Relaxed structures: P63/mmc Ti2InN(0001) on Pm-3m Ba3SnO(110)

10 cells of Ti2InN(0001) on 2 of Ba3SnO(110), with [1-100] along [001]; the film is strained by +2.4% and +0.4% in the plane and −0.8% along its normal. The learned potential PET-MAD placed the film on the substrate, for up to three pairs of terminations. DFT then relaxed up to 6 Å on each side of the interface, with the rest of the substrate held and the rest of the film rigid, and the same atoms of each slab alone.

The interface (18 Ba, 20 In, 20 N, 6 O, 6 Sn and 40 Ti atoms), relaxed in r2SCAN+rVV10:
110
Lattice="5.4378 0 0 0 15.3803 0 0 0 38.4" pbc="T T F"
Ba 2.715 6.254 6.708
Ba 2.715 13.944 6.708
Ba 5.433 3.695 8.057
Ba 5.433 11.385 8.057
O 2.717 4.202 8.153
O 2.717 11.893 8.153
Sn 5.436 7.58 8.373
Sn 5.436 15.27 8.373
Ba 2.719 1.771 9.924
Ba 2.719 9.461 9.924
Ba 2.719 5.558 10.339
Ba 2.719 13.248 10.339
Ba 0 0 12.048
O 2.719 0 12.048
Sn 0 3.845 12.048
Ba 0 7.69 12.048
O 2.719 7.69 12.048
Sn 0 11.535 12.048
Ba 2.732 5.535 13.915
Ba 2.744 13.228 13.914
Ba 2.687 9.587 14.147
Ba 2.699 1.898 14.153
Sn 5.417 7.521 15.61
Sn 5.433 15.214 15.614
O 2.881 3.938 15.845
O 2.862 11.624 15.841
Ba 5.309 3.388 16.671
Ba 5.311 11.066 16.662
Ba 2.715 6.169 17.314
Ba 2.684 13.844 17.309
Ti 3.989 1.413 20.346
Ti 1.293 9.091 20.337
Ti 1.274 2.962 20.362
Ti 4.01 4.481 20.397
Ti 1.286 6.007 20.396
Ti 3.98 7.534 20.377
Ti 3.994 10.661 20.375
Ti 1.275 12.175 20.392
Ti 3.985 13.684 20.413
Ti 1.306 15.223 20.37
N 0.37 1.401 21.41
N 3.089 2.935 21.436
N 0.379 7.564 21.424
N 3.087 9.09 21.427
N 0.369 10.62 21.443
N 0.379 4.473 21.467
N 3.09 6.02 21.486
N 3.086 12.167 21.48
N 0.382 13.713 21.456
N 3.089 15.25 21.466
Ti 2.177 1.406 22.523
Ti 4.904 2.927 22.53
Ti 2.189 4.471 22.544
Ti 4.908 6.025 22.541
Ti 2.179 7.565 22.54
Ti 4.903 9.09 22.52
Ti 2.18 10.62 22.529
Ti 4.909 12.167 22.544
Ti 4.904 15.256 22.527
Ti 2.181 13.71 22.557
In 3.99 1.403 24.913
In 1.271 2.941 24.913
In 3.99 4.479 24.913
In 1.271 6.017 24.913
In 3.99 7.556 24.913
In 1.271 9.094 24.913
In 3.99 10.632 24.913
In 1.271 12.17 24.913
In 3.99 13.708 24.913
In 1.271 15.246 24.913
Ti 2.179 1.398 27.258
Ti 4.897 2.936 27.258
Ti 2.179 4.474 27.258
Ti 4.897 6.012 27.258
Ti 2.179 7.55 27.258
Ti 4.897 9.088 27.258
Ti 2.179 10.626 27.258
Ti 4.897 12.164 27.258
Ti 2.179 13.702 27.258
Ti 4.897 15.24 27.258
N 0.369 1.398 28.337
N 3.088 2.936 28.337
N 0.369 4.474 28.337
N 3.088 6.012 28.337
N 0.369 7.55 28.337
N 3.088 9.088 28.337
N 0.369 10.626 28.337
N 3.088 12.164 28.337
N 0.369 13.702 28.337
N 3.088 15.24 28.337
Ti 3.997 1.396 29.423
Ti 1.278 2.934 29.423
Ti 3.997 4.472 29.423
Ti 1.278 6.01 29.423
Ti 3.997 7.548 29.423
Ti 1.278 9.086 29.423
Ti 3.997 10.624 29.423
Ti 1.278 12.162 29.423
Ti 3.997 13.7 29.423
Ti 1.278 15.238 29.423
In 2.195 1.385 31.869
In 4.914 2.923 31.869
In 2.195 4.462 31.869
In 4.914 6 31.869
In 2.195 7.538 31.869
In 4.914 9.076 31.869
In 2.195 10.614 31.869
In 4.914 12.152 31.869
In 2.195 13.69 31.869
In 4.914 15.228 31.869

The strained slab of P63/mmc Ti2InN(0001) alone (20 In, 20 N and 40 Ti atoms), relaxed in r2SCAN+rVV10:
80
Lattice="5.4378 0 0 0 15.3803 0 0 0 25.6" pbc="T T F"
Ti 4.028 1.433 7.024
Ti 1.31 2.971 7.024
Ti 4.028 4.509 7.024
Ti 1.31 6.047 7.024
Ti 4.028 7.585 7.024
Ti 1.31 9.123 7.024
Ti 4.028 10.661 7.024
Ti 1.31 12.2 7.024
Ti 4.028 13.737 7.024
Ti 1.31 15.276 7.024
N 0.403 1.434 8.101
N 3.122 2.972 8.101
N 0.403 4.51 8.101
N 3.122 6.048 8.101
N 0.403 7.586 8.101
N 3.122 9.124 8.101
N 0.403 10.662 8.101
N 3.122 12.2 8.101
N 0.403 13.738 8.101
N 3.122 15.276 8.101
Ti 2.214 1.434 9.191
Ti 4.933 2.972 9.191
Ti 2.214 4.51 9.191
Ti 4.933 6.048 9.191
Ti 2.214 7.586 9.191
Ti 4.933 9.124 9.191
Ti 2.214 10.662 9.191
Ti 4.933 12.2 9.191
Ti 2.214 13.738 9.191
Ti 4.933 15.276 9.191
In 4.023 1.436 11.567
In 1.304 2.974 11.567
In 4.023 4.512 11.567
In 1.304 6.05 11.567
In 4.023 7.588 11.567
In 1.304 9.126 11.567
In 4.023 10.664 11.567
In 1.304 12.202 11.567
In 4.023 13.74 11.567
In 1.304 15.278 11.567
Ti 2.211 1.43 13.912
Ti 4.93 2.968 13.912
Ti 2.211 4.506 13.912
Ti 4.93 6.045 13.912
Ti 2.211 7.583 13.912
Ti 4.93 9.121 13.912
Ti 2.211 10.659 13.912
Ti 4.93 12.197 13.912
Ti 2.211 13.735 13.912
Ti 4.93 15.273 13.912
N 0.402 1.43 14.99
N 3.12 2.968 14.99
N 0.402 4.506 14.99
N 3.12 6.044 14.99
N 0.402 7.582 14.99
N 3.12 9.12 14.99
N 0.402 10.658 14.99
N 3.12 12.196 14.99
N 0.402 13.734 14.99
N 3.12 15.272 14.99
Ti 4.03 1.428 16.076
Ti 1.311 2.966 16.076
Ti 4.03 4.504 16.076
Ti 1.311 6.042 16.076
Ti 4.03 7.58 16.076
Ti 1.311 9.118 16.076
Ti 4.03 10.656 16.076
Ti 1.311 12.194 16.076
Ti 4.03 13.732 16.076
Ti 1.311 15.27 16.076
In 2.228 1.418 18.522
In 4.947 2.956 18.522
In 2.228 4.494 18.522
In 4.947 6.032 18.522
In 2.228 7.57 18.522
In 4.947 9.108 18.522
In 2.228 10.646 18.522
In 4.947 12.184 18.522
In 2.228 13.722 18.522
In 4.947 15.26 18.522

The interface (18 Ba, 20 In, 20 N, 6 O, 6 Sn and 40 Ti atoms), relaxed in r2SCAN+rVV10:
110
Lattice="5.4378 0 0 0 15.3803 0 0 0 38.4" pbc="T T F"
Ba 2.715 6.254 6.663
Ba 2.715 13.944 6.663
Ba 5.433 3.695 8.012
Ba 5.433 11.385 8.012
O 2.717 4.202 8.109
O 2.717 11.893 8.109
Sn 5.436 7.58 8.328
Sn 5.436 15.27 8.328
Ba 2.719 1.771 9.879
Ba 2.719 9.461 9.879
Ba 2.719 5.558 10.295
Ba 2.719 13.248 10.295
Ba 0 0 12.003
O 2.719 0 12.003
Sn 0 3.845 12.003
Ba 0 7.69 12.003
O 2.719 7.69 12.003
Sn 0 11.535 12.003
Ba 2.745 5.539 13.905
Ba 2.699 13.228 13.899
Ba 2.694 1.9 14.103
Ba 2.753 9.59 14.106
Sn 0.024 15.249 15.55
Sn 5.436 7.565 15.577
O 2.887 3.986 15.896
O 2.554 11.676 15.895
Ba 5.255 3.38 16.716
Ba 0.194 11.07 16.716
Ba 2.689 6.228 17.334
Ba 2.77 13.92 17.317
In 1.242 9.542 20.248
In 1.279 0.353 20.259
In 4.004 1.845 20.274
In 1.302 3.433 20.281
In 3.994 4.921 20.307
In 3.935 8.05 20.301
In 3.948 11.132 20.296
In 1.23 12.621 20.263
In 1.163 6.479 20.416
In 4.029 14.187 20.453
Ti 2.194 1.879 22.742
Ti 4.907 3.414 22.747
Ti 4.894 9.567 22.733
Ti 2.175 11.098 22.747
Ti 2.177 14.178 22.745
Ti 4.916 0.344 22.76
Ti 2.177 4.951 22.767
Ti 4.875 6.493 22.763
Ti 2.166 8.03 22.757
Ti 4.902 12.632 22.777
N 3.097 0.337 23.832
N 0.384 1.879 23.833
N 3.095 3.412 23.833
N 0.367 4.954 23.837
N 3.074 6.494 23.847
N 0.358 8.029 23.835
N 3.087 9.566 23.828
N 0.37 11.097 23.837
N 3.086 12.64 23.834
N 0.372 14.18 23.84
Ti 1.284 0.337 24.914
Ti 4.001 1.877 24.913
Ti 1.279 3.411 24.915
Ti 3.993 4.95 24.915
Ti 1.267 6.491 24.921
Ti 3.987 8.032 24.915
Ti 1.268 9.567 24.913
Ti 3.991 11.099 24.915
Ti 1.28 12.643 24.914
Ti 3.993 14.181 24.918
In 4.92 0.338 27.279
In 2.201 1.876 27.279
In 4.92 3.414 27.279
In 2.201 4.952 27.279
In 4.92 6.49 27.279
In 2.201 8.028 27.279
In 4.92 9.566 27.279
In 2.201 11.104 27.279
In 4.92 12.642 27.279
In 2.201 14.18 27.279
Ti 1.289 0.336 29.63
Ti 4.008 1.874 29.63
Ti 1.289 3.412 29.63
Ti 4.008 4.95 29.63
Ti 1.289 6.488 29.63
Ti 4.008 8.026 29.63
Ti 1.289 9.564 29.63
Ti 4.008 11.102 29.63
Ti 1.289 12.64 29.63
Ti 4.008 14.178 29.63
N 3.099 0.337 30.691
N 0.381 1.875 30.691
N 3.099 3.413 30.691
N 0.381 4.951 30.691
N 3.099 6.489 30.691
N 0.381 8.027 30.691
N 3.099 9.565 30.691
N 0.381 11.103 30.691
N 3.099 12.641 30.691
N 0.381 14.179 30.691
Ti 4.913 0.333 31.768
Ti 2.194 1.871 31.768
Ti 4.913 3.409 31.768
Ti 2.194 4.947 31.768
Ti 4.913 6.486 31.768
Ti 2.194 8.023 31.768
Ti 4.913 9.562 31.768
Ti 2.194 11.1 31.768
Ti 4.913 12.638 31.768
Ti 2.194 14.176 31.768

The strained slab of P63/mmc Ti2InN(0001) alone (20 In, 20 N and 40 Ti atoms), relaxed in r2SCAN+rVV10:
80
Lattice="5.4378 0 0 0 15.3803 0 0 0 25.6" pbc="T T F"
In 1.264 0.347 7.095
In 3.983 1.885 7.095
In 1.264 3.423 7.095
In 3.983 4.961 7.095
In 1.264 6.499 7.095
In 3.983 8.037 7.095
In 1.264 9.575 7.095
In 3.983 11.113 7.095
In 1.264 12.651 7.095
In 3.983 14.189 7.095
Ti 4.895 0.347 9.504
Ti 2.176 1.885 9.504
Ti 4.895 3.423 9.504
Ti 2.176 4.961 9.504
Ti 4.895 6.499 9.504
Ti 2.176 8.037 9.504
Ti 4.895 9.575 9.504
Ti 2.176 11.113 9.504
Ti 4.895 12.651 9.504
Ti 2.176 14.189 9.504
N 3.085 0.347 10.591
N 0.366 1.885 10.591
N 3.085 3.423 10.591
N 0.366 4.961 10.591
N 3.085 6.499 10.591
N 0.366 8.037 10.591
N 3.085 9.575 10.591
N 0.366 11.113 10.591
N 3.085 12.651 10.591
N 0.366 14.189 10.591
Ti 1.271 0.347 11.666
Ti 3.99 1.885 11.666
Ti 1.271 3.423 11.666
Ti 3.99 4.961 11.666
Ti 1.271 6.499 11.666
Ti 3.99 8.037 11.666
Ti 1.271 9.575 11.666
Ti 3.99 11.113 11.666
Ti 1.271 12.651 11.666
Ti 3.99 14.189 11.666
In 4.909 0.347 14.032
In 2.19 1.885 14.032
In 4.909 3.423 14.032
In 2.19 4.961 14.032
In 4.909 6.499 14.032
In 2.19 8.037 14.032
In 4.909 9.575 14.032
In 2.19 11.114 14.032
In 4.909 12.652 14.032
In 2.19 14.19 14.032
Ti 1.278 0.345 16.383
Ti 3.997 1.883 16.383
Ti 1.278 3.421 16.383
Ti 3.997 4.959 16.383
Ti 1.278 6.497 16.383
Ti 3.997 8.036 16.383
Ti 1.278 9.574 16.383
Ti 3.997 11.112 16.383
Ti 1.278 12.65 16.383
Ti 3.997 14.188 16.383
N 3.089 0.346 17.444
N 0.37 1.884 17.444
N 3.089 3.422 17.444
N 0.37 4.96 17.444
N 3.089 6.498 17.444
N 0.37 8.036 17.444
N 3.089 9.574 17.444
N 0.37 11.112 17.444
N 3.089 12.65 17.444
N 0.37 14.188 17.444
Ti 4.902 0.343 18.52
Ti 2.183 1.881 18.52
Ti 4.902 3.419 18.52
Ti 2.183 4.957 18.52
Ti 4.902 6.495 18.52
Ti 2.183 8.033 18.52
Ti 4.902 9.571 18.52
Ti 2.183 11.109 18.52
Ti 4.902 12.647 18.52
Ti 2.183 14.185 18.52
